Relaxed crystal structures

RbI3 (Pa-3), relaxed in r2SCAN+rVV10:
{"group": "Pa-3", "cell": {"a": 8.984}, "sites": [["Rb", "4b", 0.5, 0.5, 0.5], ["I", "4a", 0, 0, 0], ["I", "8c", 0.1887, 0.1887, 0.1887]]}

Rb2CdI4 (Fd-3m), relaxed in r2SCAN+rVV10:
{"group": "Fd-3m", "origin": 2, "cell": {"a": 13.935}, "sites": [["Cd", "8a", 0.125, 0.125, 0.125], ["Rb", "16d", 0.5, 0.5, 0.5], ["I", "32e", 0.2413, 0.2413, 0.2413]]}

Cs3RbI4 (Pm-3m), relaxed in r2SCAN+rVV10:
{"group": "Pm-3m", "cell": {"a": 7.598}, "sites": [["Rb", "1a", 0, 0, 0], ["Cs", "3c", 0, 0.5, 0.5], ["I", "1b", 0.5, 0.5, 0.5], ["I", "3d", 0.5, 0, 0]]}

RbAuI2 (Pa-3), relaxed in r2SCAN+rVV10:
{"group": "Pa-3", "cell": {"a": 8.778}, "sites": [["Rb", "4b", 0.5, 0.5, 0.5], ["Au", "4a", 0, 0, 0], ["I", "8c", 0.1692, 0.1692, 0.1692]]}

RbI2Br (P213), relaxed in r2SCAN+rVV10:
{"group": "P2_13", "cell": {"a": 8.707}, "sites": [["Rb", "4a", 0.0275, 0.0275, 0.0275], ["I", "4a", 0.329, 0.329, 0.329], ["I", "4a", 0.5196, 0.5196, 0.5196], ["Br", "4a", 0.7043, 0.7043, 0.7043]]}

RbIBr2 (Pa-3), relaxed in r2SCAN+rVV10:
{"group": "Pa-3", "cell": {"a": 8.485}, "sites": [["Rb", "4b", 0.5, 0.5, 0.5], ["I", "4a", 0, 0, 0], ["Br", "8c", 0.1853, 0.1853, 0.1853]]}

RbSnI3 (P213), relaxed in r2SCAN+rVV10:
{"group": "P2_13", "cell": {"a": 9.966}, "sites": [["Rb", "4a", 0.0727, 0.0727, 0.0727], ["Sn", "4a", 0.3774, 0.3774, 0.3774], ["I", "12b", 0.2719, 0.5945, 0.5501]]}

RbI2Cl (P213), relaxed in r2SCAN+rVV10:
{"group": "P2_13", "cell": {"a": 8.568}, "sites": [["Rb", "4a", 0.0358, 0.0358, 0.0358], ["I", "4a", 0.328, 0.328, 0.328], ["I", "4a", 0.5193, 0.5193, 0.5193], ["Cl", "4a", 0.6988, 0.6988, 0.6988]]}
